Relaxed point defects in Ni2Al3Li3O8 (C2/m)

Each is one defect in a periodic cell, named by the atoms that it adds and removes. Nearby atoms may have rearranged, and its site needn't be the most stable one. Unless it was free, the lattice is the bulk crystal's, which may come from another functional.

One O vacancy (Al24Li24Ni16O63), relaxed in r2SCAN+U:
127
Lattice="0 -11.3289 0 9.8986 16.9933 0.0438 -6.5564 0 9.4079" pbc="T T T"
Al 2.451 -7.065 0.02
Al 2.478 -4.248 0.017
Ni 0.004 0.001 0
Al 2.471 1.426 0.011
Ni 4.948 2.828 0.026
Al 7.432 4.227 0.035
Al 4.95 5.657 0.024
Al 7.417 9.895 0.036
Ni -0.098 -5.524 0.17
O 1.745 0.001 1.027
O 1.739 -5.645 1.058
O 1.657 -2.829 1.061
O 4.064 -1.35 1.068
O 4.062 1.349 1.072
O 1.649 2.838 1.075
O 6.731 2.79 1.052
O 4.064 4.316 1.079
O 6.611 5.643 1.094
O 4.071 7.01 1.078
O 9.015 7.139 1.096
O 6.691 8.479 1.054
O 9.007 9.822 1.096
O 6.576 11.307 1.074
O 9.031 15.458 1.087
Ni 8.324 11.405 2.298
Li 0.931 -4.278 2.404
Li 0.833 -1.439 2.359
Ni -1.633 0.001 2.352
Li 3.314 0 2.374
Li 0.832 1.418 2.361
Ni 3.311 2.831 2.375
Li 0.824 4.24 2.374
Li 5.774 4.266 2.402
Li 3.32 5.663 2.381
Li 5.794 7.09 2.384
Ni 3.325 8.505 2.372
Li 8.255 8.51 2.401
Li 5.825 9.922 2.402
Li 5.801 12.723 2.39
Li 8.243 14.172 2.417
O -2.392 -9.851 3.648
O -2.388 -4.176 3.64
O -2.39 -1.484 3.644
O -2.404 -7.163 3.661
O 0.034 -5.668 3.663
O -0.068 -2.838 3.683
O 2.559 -1.349 3.673
O 0.02 -0.004 3.652
O 2.557 1.347 3.673
O -0.072 2.83 3.692
O 4.972 2.832 3.677
O 2.56 4.315 3.677
O 4.879 5.664 3.715
O 2.561 7.014 3.674
O 4.97 8.496 3.683
O 4.876 11.329 3.713
Al -3.274 -8.493 4.706
Al -0.813 -7.078 4.7
Al -0.8 -4.256 4.703
Al -3.274 -2.836 4.7
Al -0.799 -1.419 4.712
Ni -3.275 0 4.703
Al 1.673 -0.003 4.722
Al -0.803 1.415 4.713
Ni 1.673 2.83 4.727
Al 4.149 4.247 4.738
Al 1.672 5.661 4.73
Al 4.15 7.083 4.737
Ni 1.676 8.497 4.729
Al 4.15 9.914 4.742
Ni 6.627 11.327 4.735
Al 4.15 12.743 4.737
O -1.531 -5.665 5.735
O -1.531 -0.004 5.734
O -1.622 -2.835 5.765
O 0.787 -1.35 5.775
O 0.788 1.343 5.777
O -1.625 2.827 5.775
O 3.42 2.831 5.761
O 0.788 4.313 5.781
O 3.327 5.665 5.796
O 0.791 7.011 5.779
O 5.74 7.151 5.802
O 3.419 8.497 5.764
O 5.734 9.851 5.809
O 3.322 11.33 5.795
O 5.741 12.811 5.798
O 5.742 15.508 5.798
Ni -4.911 -11.318 7.05
Li -4.897 -2.832 7.038
Li -4.92 -8.482 7.062
Li -2.459 -7.086 7.066
Li -2.444 -4.261 7.058
Li -2.437 -1.42 7.06
Li 0.018 -0.009 7.064
Li -2.44 1.418 7.064
Ni 0.03 2.833 7.07
Li 2.496 4.264 7.066
Li 0.028 5.658 7.075
Li 2.515 7.097 7.085
Ni 0.033 8.489 7.074
Li 2.518 9.936 7.12
Ni 4.964 11.328 7.119
Li 2.504 12.729 7.085
O -5.66 -1.471 8.334
O -5.676 -9.832 8.357
O -5.701 -7.097 8.391
O -3.264 -5.662 8.372
O -5.675 -4.182 8.362
O -3.352 -2.834 8.393
O -0.725 -1.359 8.367
O -3.259 0.004 8.357
O -0.734 1.343 8.365
O -3.362 2.845 8.402
O 1.702 2.802 8.387
O -0.717 4.302 8.386
O 1.604 5.643 8.422
O -0.72 6.997 8.379
O 1.685 8.487 8.38
O 1.596 11.317 8.42
Al -4.071 -1.41 9.415
Al -1.613 -0.007 9.426
Al 0.846 1.378 9.416
Al 0.872 7.067 9.439
Ni -1.606 8.489 9.425
Al 3.341 8.52 9.449
Al 3.38 14.189 9.38
